Relaxed point defects in In2Ga7AlAs10 (P1)

Each is one defect in a periodic cell, named by the atoms that it adds and removes. Nearby atoms may have rearranged, and its site needn't be the most stable one. Unless it was free, the lattice is the bulk crystal's, which may come from another functional.

One As vacancy (Al3As29Ga21In6, charge -3), loosely relaxed in r2SCAN+rVV10:
59
Lattice="6.9934 -6.6613 0.0006 -3.497 -6.6595 10.1035 -3.4945 -6.6611 -10.1057" pbc="T T T"
In -2.362 -6.098 -7.975
As 1.286 -10.842 -6.241
Ga 1.205 -13.309 -6.073
Ga -1.064 -9.985 -6.118
As -1.109 -7.549 -5.99
As 4.625 -10.888 -4.387
As -2.353 -10.866 -4.166
Ga 2.334 -10.043 -4.172
As 2.353 -14.191 -4.063
As 2.381 -7.56 -4.063
Ga -2.331 -13.321 -4.005
Ga -4.668 -10.012 -3.979
Ga -2.312 -6.68 -4.048
In -1.199 -3.342 -2.179
Ga 1.202 -13.326 -2.05
As 1.247 -10.863 -2.086
Ga 1.213 -6.678 -2.088
In -1.1 -16.694 -2.044
As -1.158 -14.033 -1.972
As -1.149 -7.368 -1.978
As 1.277 -4.213 -2.028
In -1.279 -10.012 -1.907
As -5.6 -10.821 -1.781
As 2.362 -14.252 -0.106
Ga 2.354 -9.999 -0.07
As 2.388 -7.548 -0.127
As -4.678 -14.14 -0.001
Al -2.385 -6.669 0.029
Al 4.664 -6.673 0.009
Ga 2.308 -3.265 0.005
As -2.425 -17.548 0.06
Al -2.367 -13.309 0.07
As 4.63 -10.877 0.072
As -2.62 -10.854 0.234
Ga -5.186 -9.938 0.848
Ga -0.734 -16.809 1.726
As -1.255 -14.286 2.022
In 1.168 -13.266 2.027
As 1.167 -10.651 1.964
As 5.782 -7.529 2.022
In 1.148 -6.67 2.023
As 1.135 -4.052 2.01
Ga -1.22 -10.041 2.063
As -1.312 -7.555 2.055
Ga -1.213 -3.302 2.067
Ga -4.662 -10.225 3.448
Ga 2.354 -9.977 4.002
As 2.381 -14.322 4.123
Ga -2.298 -13.377 4.06
As -2.312 -10.898 4.083
As 4.653 -10.865 4.096
Ga -2.385 -6.684 4.097
As 2.407 -7.521 4.17
As 1.133 -10.881 5.913
Ga 1.196 -13.35 6.037
Ga -1.158 -10.004 6.041
As -1.143 -7.518 6.067
As 2.373 -14.033 8.087
Ga -2.266 -6.613 8.085

One As vacancy (Al3As29Ga21In6, charge +1), loosely relaxed in r2SCAN+rVV10:
59
Lattice="6.9934 -6.6613 0.0006 -3.497 -6.6595 10.1035 -3.4945 -6.6611 -10.1057" pbc="T T T"
As 1.054 -10.899 -10.003
In -2.35 -6.663 -8.107
Ga 1.19 -13.312 -6.05
As 1.297 -10.849 -5.95
Ga -1.072 -10.012 -6.041
As -1.071 -7.538 -5.97
As -2.364 -10.871 -4.154
As 2.311 -14.216 -4.057
Ga -4.673 -10.043 -4.077
As 2.422 -7.511 -4.057
Ga -2.321 -13.326 -4.013
Ga 2.602 -9.985 -3.974
Ga -2.313 -7.134 -3.963
In -1.543 -3.439 -2.57
Ga 1.263 -6.622 -2.089
As 1.093 -4.174 -2.093
In -1.161 -16.618 -1.985
As -1.126 -13.998 -1.986
Ga 1.217 -13.316 -2.049
As -5.708 -10.89 -2.006
As 1.375 -10.87 -2.023
In -1.12 -10.008 -2.016
As -1.086 -7.361 -1.931
As -4.616 -14.199 -0.141
As 2.379 -14.208 -0.11
As 2.365 -7.538 -0.116
Ga 2.251 -3.325 -0.053
Al -2.349 -13.316 0.011
As 4.645 -10.826 -0.008
Ga -4.627 -9.991 0.02
Ga 2.347 -9.987 0.034
Al 4.648 -6.698 -0.033
Al -2.373 -6.615 0.041
As -2.356 -10.87 0.144
As -1.319 -14.206 2.034
In 1.138 -13.319 2.027
As 1.111 -10.691 2.041
As -1.299 -7.504 2.047
As 5.689 -7.542 2.023
In 1.173 -6.645 2.033
As 1.187 -4.028 2.027
Ga -1.176 -3.327 2.032
As 1.122 -17.358 2.081
Ga -1.248 -16.657 2.062
Ga -1.241 -9.945 2.097
As 4.634 -10.857 4.028
Ga 2.339 -9.97 4.032
Ga -2.287 -13.327 4.095
As -2.385 -10.859 4.108
Ga -4.663 -9.926 4.103
Ga -2.313 -6.66 4.096
As 2.378 -14.151 4.186
As 2.408 -7.518 4.17
As 1.11 -10.803 5.968
As -1.124 -7.517 6.047
Ga 1.192 -13.225 6.124
Ga -1.185 -9.983 6.065
Ga -2.326 -6.693 8.013
As 2.337 -14.124 8.072

One As vacancy (Al3As29Ga21In6, charge -1), relaxed in r2SCAN+rVV10:
59
Lattice="6.9934 -6.6613 0.0006 -3.497 -6.6595 10.1035 -3.4945 -6.6611 -10.1057" pbc="T T T"
As 1.037 -10.893 -10.002
In -2.639 -6.081 -8.09
Ga 2.466 -10.433 -8.039
Ga -1.225 -9.886 -6.147
As -1.183 -7.41 -6.116
Ga 1.107 -13.353 -6.013
As 1.064 -10.877 -6.041
As 4.648 -10.826 -4.49
As -2.368 -10.847 -4.163
As 2.359 -14.188 -4.062
Ga 2.348 -10.035 -4.133
As 2.333 -7.554 -4.076
Ga -2.328 -6.612 -4.101
Ga -2.342 -13.309 -4.009
Ga -4.65 -9.996 -3.914
In -1.18 -3.331 -2.204
Ga 1.204 -13.366 -2.056
As 1.322 -10.9 -2.057
Ga 1.192 -6.645 -2.101
In -1.132 -16.69 -1.996
As -1.16 -14.051 -1.993
In -1.15 -9.975 -2.013
As -1.159 -7.333 -2.044
As 1.3 -4.181 -2.035
As -5.631 -10.819 -1.725
As 2.329 -7.559 -0.153
As 2.4 -14.245 -0.092
As -4.692 -14.07 0.029
Ga 2.374 -10.003 -0.047
Al -2.351 -6.654 -0.001
Al 4.586 -6.688 -0.011
Ga 2.266 -3.219 0.041
Al -2.306 -13.419 0.087
As 4.648 -10.865 0.055
As -2.282 -10.941 0.173
Ga -4.548 -9.996 0.614
As -1.172 -14.469 2.031
In 1.177 -13.281 2.022
As 1.226 -10.676 1.995
As 5.622 -7.562 2.037
As -1.306 -7.542 2.036
In 1.153 -6.677 2.018
As 1.09 -4.06 1.998
Ga -1.112 -10.003 2.095
Ga -1.242 -3.328 2.09
Ga -4.571 -9.991 3.416
Ga -2.293 -13.415 3.992
As -2.296 -10.913 4.029
Ga 2.36 -10.011 4.05
As 2.408 -14.237 4.134
Ga -2.339 -6.659 4.087
As 4.66 -10.854 4.153
As 2.341 -7.562 4.179
As 1.122 -10.899 5.945
Ga -1.157 -9.988 6.027
Ga 1.152 -13.362 6.057
As -1.148 -7.503 6.069
As 2.356 -14.026 8.097
Ga -2.274 -6.61 8.081

One As vacancy (Al3As29Ga21In6, charge -2, atomic moments summing to 0.6 μB), relaxed in r2SCAN+rVV10:
59
Lattice="6.9934 -6.6613 0.0006 -3.497 -6.6595 10.1035 -3.4945 -6.6611 -10.1057" pbc="T T T"
As 1.083 -10.892 -9.94
In -2.475 -6.049 -8.119
As 1.089 -10.874 -6.075
Ga -1.196 -9.935 -6.123
As -1.171 -7.472 -6.089
Ga 1.138 -13.343 -6.03
As 4.633 -10.84 -4.505
As -2.389 -10.863 -4.156
As 2.359 -14.195 -4.056
Ga 2.334 -10.037 -4.149
As 2.34 -7.552 -4.088
Ga -2.325 -6.632 -4.114
Ga -2.343 -13.322 -4.009
Ga -4.673 -10.008 -3.9
In -1.191 -3.341 -2.216
As 1.315 -10.893 -2.059
Ga 1.194 -6.662 -2.11
In -1.153 -16.696 -1.967
As -1.151 -14.052 -1.994
Ga 1.209 -13.365 -2.05
In -1.165 -9.974 -2.014
As -1.166 -7.335 -2.038
As 1.288 -4.201 -2.042
As -5.652 -10.836 -1.713
As 2.377 -14.278 -0.08
As 2.351 -7.548 -0.149
As -4.665 -14.148 -0.023
Ga 2.368 -9.994 -0.045
Al -2.377 -6.667 0.003
Al 4.621 -6.677 0.011
Ga 2.317 -3.274 0.019
Al -2.33 -13.387 0.061
As 4.64 -10.872 0.056
As -2.32 -10.917 0.165
Ga -4.618 -10.05 0.672
As -1.24 -14.366 2.034
In 1.146 -13.282 2.024
As 1.215 -10.671 1.997
As -1.31 -7.546 2.034
As 5.712 -7.53 2.039
In 1.148 -6.667 2.016
As 1.095 -4.052 1.995
Ga -0.871 -16.965 2.091
Ga -1.134 -10.015 2.095
Ga -1.239 -3.301 2.086
Ga -4.652 -10.002 3.376
Ga -2.326 -13.378 4.009
As -2.346 -10.885 4.031
Ga 2.356 -10.003 4.05
As 2.389 -14.241 4.136
As 4.654 -10.853 4.146
Ga -2.356 -6.661 4.081
As 2.36 -7.552 4.171
As 1.112 -10.884 5.952
Ga -1.178 -9.988 6.018
Ga 1.153 -13.348 6.06
As -1.155 -7.507 6.057
As 2.356 -14.034 8.095
Ga -2.271 -6.628 8.083

One As vacancy (Al3As29Ga21In6, charge -4, atomic moments summing to 0.6 μB), loosely relaxed in r2SCAN+rVV10:
59
Lattice="6.9934 -6.6613 0.0006 -3.497 -6.6595 10.1035 -3.4945 -6.6611 -10.1057" pbc="T T T"
As 2.315 -14.167 -8.078
In -2.307 -6.067 -8.065
As 1.233 -10.836 -6.18
Ga 1.213 -13.303 -6.061
Ga -1.095 -9.982 -6.086
As -1.128 -7.537 -6.012
As 4.624 -10.883 -4.358
As -2.386 -10.866 -4.16
As 2.358 -14.198 -4.06
Ga 2.335 -10.04 -4.141
As 2.376 -7.549 -4.076
Ga -2.315 -6.675 -4.062
Ga -2.327 -13.323 -4.009
Ga -4.709 -10.025 -4.011
In -1.2 -3.347 -2.162
As 1.266 -10.859 -2.065
Ga 1.206 -6.682 -2.098
In -1.082 -16.695 -2.004
As -1.135 -14.033 -1.982
Ga 1.232 -13.327 -2.033
As -1.157 -7.374 -1.99
As 1.283 -4.219 -2.037
In -1.261 -10.022 -1.913
As -5.585 -10.835 -1.85
As 2.352 -14.313 -0.098
As -4.648 -14.18 -0.062
As 2.398 -7.537 -0.13
Al -2.355 -13.303 0.048
Ga 2.355 -9.991 -0.045
Al -2.416 -6.678 0.012
Al 4.68 -6.655 0.021
Ga 2.361 -3.296 -0.017
As -2.37 -17.535 0.13
As 4.629 -10.882 0.077
As -2.589 -10.857 0.205
Ga -5.22 -10.094 0.858
Ga -0.701 -16.782 1.897
As -1.283 -14.258 2.03
In 1.158 -13.286 2.015
As 1.156 -10.659 1.98
As -1.317 -7.561 2.033
In 1.141 -6.661 2.018
As 1.15 -4.041 1.999
Ga -1.199 -3.284 2.049
Ga -1.237 -10.056 2.064
Ga -4.767 -10.168 3.457
Ga 2.354 -9.983 4.004
As 2.376 -14.287 4.139
Ga -2.321 -13.344 4.054
As -2.361 -10.87 4.087
As 4.654 -10.861 4.051
Ga -2.38 -6.679 4.077
As 2.412 -7.523 4.16
As 1.145 -10.866 5.94
Ga 1.194 -13.329 6.048
Ga -1.155 -10.012 6.021
As -1.14 -7.529 6.039
As 2.375 -14.035 8.091
Ga -2.258 -6.617 8.051

One Ga vacancy (Al3As30Ga20In6, charge -3), loosely relaxed in r2SCAN+rVV10:
59
Lattice="6.9934 -6.6613 0.0006 -3.497 -6.6595 10.1035 -3.4945 -6.6611 -10.1057" pbc="T T T"
In -2.37 -6.668 -8.091
Ga -1.159 -10.013 -6.086
Ga 1.167 -13.357 -6.047
As 1.151 -10.872 -6.042
As -1.107 -7.545 -5.955
As 2.364 -14.195 -4.074
As -2.366 -10.865 -4.133
As 4.586 -10.863 -4.147
Ga -4.663 -10.003 -4.086
As 2.343 -7.545 -4.067
Ga -2.329 -13.324 -4.036
Ga 2.254 -10.05 -3.997
Ga -2.321 -6.66 -4.013
Ga 1.225 -13.201 -2.112
In -1.169 -16.639 -2.022
As -1.119 -14.014 -2.006
As -5.691 -10.871 -2.03
In -1.017 -10.009 -2.004
As -1.119 -7.361 -1.996
Ga 1.267 -6.668 -2.001
As 1.259 -4.197 -2.02
In -1.261 -3.388 -1.89
As 1.466 -10.785 -1.828
As 2.364 -7.823 -0.165
As -4.607 -14.19 -0.131
As 2.387 -14.187 -0.148
Al -2.337 -13.294 0.001
Ga -4.62 -9.957 -0.01
Al 4.513 -6.697 -0.005
Al -2.321 -6.588 0.016
Ga 2.334 -3.324 -0.004
As -2.387 -17.549 0.125
As -2.348 -10.852 0.142
As 4.346 -10.833 0.17
As 1.265 -10.564 1.779
In 1.225 -6.691 1.898
As 1.144 -17.36 1.991
As -1.272 -14.184 2.024
In 1.182 -13.171 1.995
As 5.67 -7.571 2.003
As -1.283 -7.543 2.038
As 1.141 -4.046 2.004
Ga -1.252 -3.408 1.993
Ga -1.21 -16.64 2.074
Ga -1.093 -10.019 2.12
Ga 2.263 -10.035 3.936
Ga -4.676 -9.991 4.036
As 2.379 -14.196 4.135
Ga -2.32 -13.324 4.074
As -2.365 -10.853 4.072
As 4.619 -10.857 4.067
As 2.372 -7.551 4.141
Ga -2.322 -6.665 4.063
As 1.108 -10.885 5.94
As -1.143 -7.534 6.041
Ga 1.153 -13.353 6.08
Ga -1.181 -10.013 6.051
Ga -2.317 -6.67 8.02
As 2.335 -14.047 8.12

One Ga vacancy (Al3As30Ga20In6, charge -2, atomic moments summing to 0.6 μB), loosely relaxed in r2SCAN+rVV10:
59
Lattice="6.9934 -6.6613 0.0006 -3.497 -6.6595 10.1035 -3.4945 -6.6611 -10.1057" pbc="T T T"
In -2.362 -6.666 -8.093
As 1.127 -10.874 -6.054
Ga -1.191 -10.014 -6.097
Ga 1.163 -13.354 -6.043
As -1.103 -7.551 -5.964
As 4.588 -10.871 -4.181
As 2.371 -14.196 -4.076
As -2.35 -10.865 -4.121
Ga -4.651 -9.999 -4.062
As 2.344 -7.547 -4.067
Ga -2.322 -13.323 -4.029
Ga 2.245 -10.049 -4.014
Ga -2.314 -6.666 -4.027
Ga 1.236 -13.212 -2.117
In -1.172 -16.636 -2.015
As -1.109 -14.011 -2.006
As -5.694 -10.872 -2.024
In -1.006 -9.996 -1.988
As -1.106 -7.351 -2.001
Ga 1.289 -6.665 -1.997
As 1.237 -4.195 -2.015
In -1.281 -3.353 -1.945
As 1.502 -10.796 -1.83
As 2.37 -7.844 -0.159
As -4.603 -14.179 -0.132
As 2.367 -14.205 -0.143
Al -2.324 -13.301 0.002
Ga -4.62 -9.969 -0.009
Al 4.507 -6.682 -0.003
Al -2.346 -6.645 0.011
Ga 2.309 -3.303 -0.006
As -2.411 -17.538 0.127
As -2.334 -10.858 0.14
As 4.372 -10.865 0.149
As 1.316 -10.58 1.788
In 1.24 -6.691 1.899
As 1.143 -17.362 1.987
As -1.267 -14.187 2.027
In 1.185 -13.187 2.007
As 5.665 -7.551 2.006
As -1.269 -7.538 2.039
As 1.087 -4.049 1.982
Ga -1.311 -3.364 2.041
Ga -1.216 -16.642 2.072
Ga -1.085 -10.008 2.098
Ga -4.66 -9.985 4.012
Ga 2.256 -10.032 3.965
As 2.388 -14.195 4.14
Ga -2.314 -13.329 4.071
As -2.344 -10.858 4.057
As 4.616 -10.863 4.101
As 2.369 -7.55 4.146
Ga -2.311 -6.67 4.073
As 1.089 -10.885 5.957
As -1.137 -7.531 6.048
Ga 1.153 -13.35 6.08
Ga -1.2 -10.004 6.05
Ga -2.313 -6.665 8.022
As 2.332 -14.03 8.122

One Al vacancy (Al2As30Ga21In6, charge -3), loosely relaxed in r2SCAN+rVV10:
59
Lattice="6.9934 -6.6613 0.0006 -3.497 -6.6595 10.1035 -3.4945 -6.6611 -10.1057" pbc="T T T"
In -2.343 -6.644 -8.089
Ga -1.191 -10.007 -6.097
Ga 1.167 -13.342 -6.028
As 1.128 -10.867 -6.037
As -1.103 -7.548 -5.957
As 2.375 -14.178 -4.068
As -2.373 -10.865 -4.132
As 4.615 -10.891 -4.145
Ga -4.663 -9.987 -4.092
Ga 2.329 -10.025 -4.056
As 2.372 -7.546 -4.079
Ga -2.326 -13.328 -4.022
Ga -2.263 -6.711 -3.949
Ga 1.105 -6.721 -2.119
In -1.162 -16.636 -2.022
As -1.122 -14.016 -2
Ga 1.266 -13.358 -1.991
As -5.684 -10.851 -2.025
As 1.279 -10.87 -2.016
In -1.151 -9.852 -1.991
As 1.262 -4.229 -2.031
In -1.251 -3.374 -1.894
As -1.25 -7.248 -1.806
As 2.694 -14.088 -0.16
As -4.611 -14.206 -0.129
As 2.357 -7.523 -0.141
Al -2.339 -13.302 0.003
Ga 2.441 -9.985 -0.002
Ga -4.629 -9.847 -0.017
Al 4.621 -6.649 0.003
Ga 2.316 -3.347 -0.004
As -2.382 -17.523 0.133
As 4.569 -11.163 0.15
As -2.378 -10.869 0.146
As -1.464 -7.474 1.849
In 1.261 -13.343 1.895
As 1.152 -17.338 1.986
As -1.254 -14.187 2.017
As 1.131 -10.697 1.985
As 5.683 -7.543 2.021
In 1.02 -6.72 2.005
As 1.1 -4.056 1.998
Ga -1.296 -3.356 1.978
Ga -1.205 -16.639 2.094
Ga -1.203 -9.884 2.108
Ga -4.666 -9.986 4.042
Ga 2.334 -10.019 4.009
Ga -2.252 -6.71 4.006
As 2.414 -14.189 4.145
Ga -2.308 -13.341 4.058
As -2.358 -10.867 4.066
As 4.647 -10.871 4.06
As 2.372 -7.549 4.141
As 1.098 -10.88 5.949
As -1.14 -7.531 6.048
Ga 1.176 -13.341 6.067
Ga -1.196 -10.005 6.051
Ga -2.297 -6.648 8.025
As 2.353 -14.041 8.113

One Al vacancy (Al2As30Ga21In6, charge -2, atomic moments summing to 0.6 μB), loosely relaxed in r2SCAN+rVV10:
59
Lattice="6.9934 -6.6613 0.0006 -3.497 -6.6595 10.1035 -3.4945 -6.6611 -10.1057" pbc="T T T"
In -2.342 -6.646 -8.095
Ga -1.19 -10.004 -6.093
Ga 1.152 -13.333 -6.048
As 1.128 -10.862 -6.045
As -1.092 -7.548 -5.967
As 2.374 -14.182 -4.096
As -2.374 -10.866 -4.135
As 4.615 -10.887 -4.146
Ga -4.668 -9.992 -4.088
Ga 2.329 -10.023 -4.067
As 2.355 -7.547 -4.064
Ga -2.305 -13.323 -4.015
Ga -2.276 -6.7 -3.975
Ga 1.095 -6.702 -2.101
In -1.164 -16.641 -2.019
As -1.086 -14.022 -1.987
Ga 1.302 -13.335 -2.028
As -5.686 -10.855 -2.025
As 1.284 -10.86 -2.024
In -1.164 -9.87 -1.989
As 1.257 -4.224 -2.029
In -1.255 -3.369 -1.897
As -1.284 -7.265 -1.823
As -4.602 -14.21 -0.129
As 2.681 -14.107 -0.142
As 2.349 -7.523 -0.142
Al -2.328 -13.313 0.006
Ga 2.451 -9.979 -0.018
Ga -4.622 -9.876 -0.017
Al 4.619 -6.64 0.004
Ga 2.31 -3.346 -0.001
As -2.387 -17.518 0.133
As 4.577 -11.187 0.146
As -2.37 -10.882 0.147
As -1.483 -7.49 1.846
In 1.269 -13.32 1.94
As 1.154 -17.337 1.991
As -1.238 -14.19 2.019
As 1.142 -10.679 1.976
As 5.681 -7.543 2.017
In 1.017 -6.701 1.992
As 1.094 -4.052 2
Ga -1.304 -3.356 1.981
Ga -1.203 -16.64 2.087
Ga -1.218 -9.898 2.108
Ga -4.662 -9.986 4.04
Ga 2.33 -10.017 4.015
Ga -2.246 -6.707 4.017
Ga -2.3 -13.339 4.063
As -2.355 -10.87 4.073
As 4.645 -10.874 4.063
As 2.356 -7.548 4.132
As 2.415 -14.192 4.166
As 1.097 -10.878 5.953
Ga 1.165 -13.334 6.086
Ga -1.196 -10.001 6.052
As -1.124 -7.529 6.058
Ga -2.294 -6.653 8.03
As 2.351 -14.04 8.117

One In vacancy (Al3As30Ga21In5, charge -3), relaxed in r2SCAN+rVV10:
59
Lattice="6.9934 -6.6613 0.0006 -3.497 -6.6595 10.1035 -3.4945 -6.6611 -10.1057" pbc="T T T"
In -2.332 -6.684 -8.106
Ga 1.186 -13.331 -6.055
Ga -1.155 -9.993 -6.105
As 1.16 -10.857 -6.023
As -1.109 -7.534 -5.937
As -2.372 -10.876 -4.161
As 2.393 -14.175 -4.084
Ga -4.658 -9.99 -4.073
Ga 2.472 -10.028 -4.086
As 2.383 -7.535 -4.063
Ga -2.357 -13.337 -4.033
Ga -2.315 -6.521 -4.026
As 4.779 -10.747 -3.893
Ga 1.225 -13.309 -2.096
Ga 1.242 -6.555 -2.092
In -1.179 -16.667 -2.024
As -1.131 -14.025 -2.009
As -5.698 -10.886 -2.04
As 1.327 -10.857 -2.046
In -1.135 -9.946 -2.021
As 5.851 -7.695 -2.015
As -1.122 -7.338 -2.005
As 0.963 -4.127 -2.043
As -4.625 -14.228 -0.168
As 2.403 -7.553 -0.154
As 2.414 -14.189 -0.137
As 4.778 -10.769 -0.112
Al 4.714 -6.709 -0.108
Ga 2.271 -3.396 -0.129
Al -2.363 -13.337 -0.002
Ga -4.65 -9.983 -0.014
Ga 2.479 -10.027 -0.014
Al -2.324 -6.535 0
As -2.406 -17.567 0.114
As -2.371 -10.883 0.123
As 1.15 -17.361 2.009
As -1.293 -14.209 2.026
In 1.184 -13.31 2.021
As 1.151 -10.679 1.978
As 5.683 -7.564 2.005
As -1.302 -7.532 2.018
In 1.181 -6.652 1.983
As 1.125 -4.022 1.983
Ga -1.281 -3.387 1.991
Ga -1.219 -16.677 2.058
Ga -1.217 -9.989 2.102
Ga 2.33 -10.016 4.032
Ga -2.311 -13.326 4.088
As -2.373 -10.853 4.083
As 4.648 -10.866 4.066
Ga -4.727 -10.039 4.118
Ga -2.331 -6.689 4.081
As 2.378 -14.215 4.171
As 2.391 -7.548 4.152
As 1.085 -10.89 5.943
Ga -1.232 -10.057 6.145
As -1.155 -7.553 6.055
Ga 1.22 -13.358 6.185
Ga -2.429 -6.702 8.014

One In vacancy (Al3As30Ga21In5, charge -2, atomic moments summing to 0.6 μB), relaxed in r2SCAN+rVV10:
59
Lattice="6.9934 -6.6613 0.0006 -3.497 -6.6595 10.1035 -3.4945 -6.6611 -10.1057" pbc="T T T"
As 1.073 -10.912 -10.005
In -2.335 -6.682 -8.093
Ga -1.143 -9.99 -6.083
Ga 1.191 -13.33 -6.045
As 1.177 -10.858 -6.016
As -1.104 -7.535 -5.934
As -2.378 -10.878 -4.161
As 2.397 -14.176 -4.082
Ga -4.665 -9.988 -4.073
Ga 2.488 -10.022 -4.08
As 2.385 -7.533 -4.071
Ga -2.352 -13.334 -4.028
Ga -2.313 -6.523 -4.034
As 4.819 -10.752 -3.887
Ga 1.233 -13.312 -2.096
As 1.341 -10.861 -2.053
Ga 1.207 -6.627 -2.093
As 1.279 -17.542 -2.041
In -1.189 -16.649 -2.029
As -1.127 -14.015 -2.007
In -1.134 -9.967 -2.025
As 5.857 -7.718 -2.015
As -1.147 -7.359 -2.005
As 1.066 -4.176 -2.038
As -4.627 -14.208 -0.16
As 2.415 -14.187 -0.136
As 4.811 -10.785 -0.102
As 2.402 -7.542 -0.145
Al 4.722 -6.714 -0.105
Ga 2.26 -3.353 -0.068
Al -2.356 -13.334 0.002
Ga -4.655 -9.98 -0.021
Ga 2.494 -10.007 -0.047
Al -2.318 -6.551 0.012
As -2.376 -10.883 0.115
As 1.134 -17.363 1.993
As -1.29 -14.211 2.025
In 1.184 -13.311 2.018
As 1.176 -10.68 1.958
As 5.68 -7.56 2.012
As -1.3 -7.529 2.03
In 1.181 -6.654 2.003
As 1.12 -4.024 2.015
Ga -1.291 -3.377 2.006
Ga -1.236 -16.676 2.053
Ga -1.198 -9.979 2.064
As -2.377 -10.853 4.037
Ga 2.302 -10.006 4.031
Ga -2.31 -13.327 4.078
As 4.62 -10.864 4.078
Ga -4.744 -10.037 4.098
Ga -2.342 -6.684 4.086
As 2.371 -14.218 4.169
As 2.395 -7.546 4.16
As 1.053 -10.896 5.957
Ga -1.268 -10.017 6.07
As -1.161 -7.534 6.057
Ga 1.223 -13.364 6.191
Ga -2.436 -6.691 8.024

One interstitial As atom (Al3As31Ga21In6, charge +1), loosely relaxed in r2SCAN+rVV10:
61
Lattice="6.9934 -6.6613 0.0006 -3.497 -6.6595 10.1035 -3.4945 -6.6611 -10.1057" pbc="T T T"
As 0.678 -11.235 -9.072
In -2.327 -6.666 -8.086
Ga -1.148 -9.994 -6.079
Ga 1.185 -13.32 -6.039
As 1.17 -10.849 -5.989
As -1.091 -7.547 -5.958
As -2.401 -10.871 -4.186
As 4.649 -10.884 -4.156
As 2.375 -14.206 -4.095
Ga -2.332 -13.309 -4.073
Ga -4.675 -10.001 -4.092
Ga 2.373 -9.988 -4.052
As 2.39 -7.524 -4.089
Ga -2.327 -6.677 -4.04
In -1.124 -16.529 -2.355
Ga 1.236 -13.341 -2.126
As 1.276 -10.904 -2.101
Ga 1.204 -6.708 -2.116
As 1.402 -4.221 -2.066
As 1.271 -17.531 -2.047
As -1.127 -13.976 -2.046
In -1.178 -9.993 -2.043
As -1.14 -7.373 -2.025
In -1.181 -3.275 -1.995
As 2.386 -14.203 -0.159
As 2.307 -7.656 -0.161
As -4.59 -14.176 -0.139
Ga 2.304 -10.083 -0.09
Al -2.312 -13.331 -0.011
Ga -4.656 -9.976 -0.033
Al -2.332 -6.682 -0.011
As -2.398 -10.89 0.096
As 4.605 -10.897 0.123
Al 4.567 -6.843 0.093
Ga 2.19 -3.242 0.136
As 1.118 -10.732 1.901
As 1.162 -17.374 1.979
As -1.279 -14.175 2.02
In 1.195 -13.337 2.006
Ga -1.225 -10.002 2.046
As -1.305 -7.556 2.022
In 1.167 -6.7 1.986
Ga -1.124 -16.583 2.142
As 5.728 -7.613 2.073
As 1.028 -4.08 2.075
Ga -1.283 -3.38 2.13
Ga 2.357 -9.962 3.826
As -2.369 -10.879 4.028
Ga -4.651 -10.013 4.003
As 2.409 -14.238 4.136
Ga -2.316 -13.336 4.065
As 4.59 -10.893 4.088
As 2.406 -7.534 4.124
Ga -2.329 -6.684 4.054
As 1.11 -10.873 5.66
Ga -1.136 -9.974 5.922
Ga 1.178 -13.306 6.014
As -1.13 -7.522 6.015
Ga -2.271 -6.658 7.999
As 2.358 -13.947 8.105
As 0.481 -11.418 8.692

One interstitial As atom (Al3As31Ga21In6, charge +3), loosely relaxed in r2SCAN+rVV10:
61
Lattice="6.9934 -6.6613 0.0006 -3.497 -6.6595 10.1035 -3.4945 -6.6611 -10.1057" pbc="T T T"
As 1.076 -10.883 -9.955
In -2.315 -6.653 -8.072
Ga -1.151 -9.958 -6.062
Ga 1.176 -13.317 -5.988
As 1.132 -10.858 -6.049
As -1.101 -7.524 -5.933
As -2.374 -10.862 -4.169
As 4.614 -10.872 -4.188
As 2.359 -14.176 -4.059
Ga -4.63 -9.965 -4.082
Ga 2.331 -10.006 -4.068
As 2.345 -7.526 -4.07
Ga -2.354 -13.298 -4.037
Ga -2.351 -6.658 -4.039
Ga 1.224 -13.307 -2.093
Ga 1.066 -6.724 -2.098
In -1.023 -16.517 -2.014
As -1.145 -13.943 -2.01
As -5.635 -10.854 -2.039
As 1.289 -10.861 -2.036
In -1.181 -10.005 -2.013
As -1.23 -7.39 -2.006
As 1.283 -4.195 -2.041
In -1.333 -3.272 -2.012
As -4.629 -14.166 -0.14
As 2.369 -14.182 -0.145
As 2.373 -7.523 -0.143
Al -2.361 -13.298 0.006
Ga 2.347 -9.995 -0.019
Ga -4.619 -9.949 -0.006
Al -2.363 -6.655 0.017
As -2.372 -10.865 0.144
Al 4.69 -6.744 0.145
Ga 2.257 -3.252 0.077
As 4.618 -10.872 0.166
As 1.161 -17.366 1.97
As -1.31 -14.164 2.028
In 1.153 -13.29 1.968
As 1.136 -10.67 2.023
As -1.289 -7.519 2.022
In 1.161 -6.647 2.02
Ga -1.209 -9.951 2.071
As 5.733 -7.569 2.129
As 1.127 -4.037 2.056
Ga -1.207 -3.338 2.115
Ga -1.094 -16.56 2.215
Ga 2.447 -9.909 3.932
As 2.435 -14.24 4.043
As -2.365 -10.866 4.018
Ga -4.653 -10.016 3.995
Ga -2.339 -13.317 4.071
As 4.657 -10.871 4.097
Ga -2.307 -6.658 4.054
As 2.388 -7.501 4.169
Ga 1.195 -13.417 5.899
As 1.07 -10.881 5.932
Ga -1.241 -9.936 5.948
As -1.146 -7.501 6.023
Ga -2.259 -6.624 8.002
As 2.36 -13.949 8.092
As 0.174 -11.952 8.111
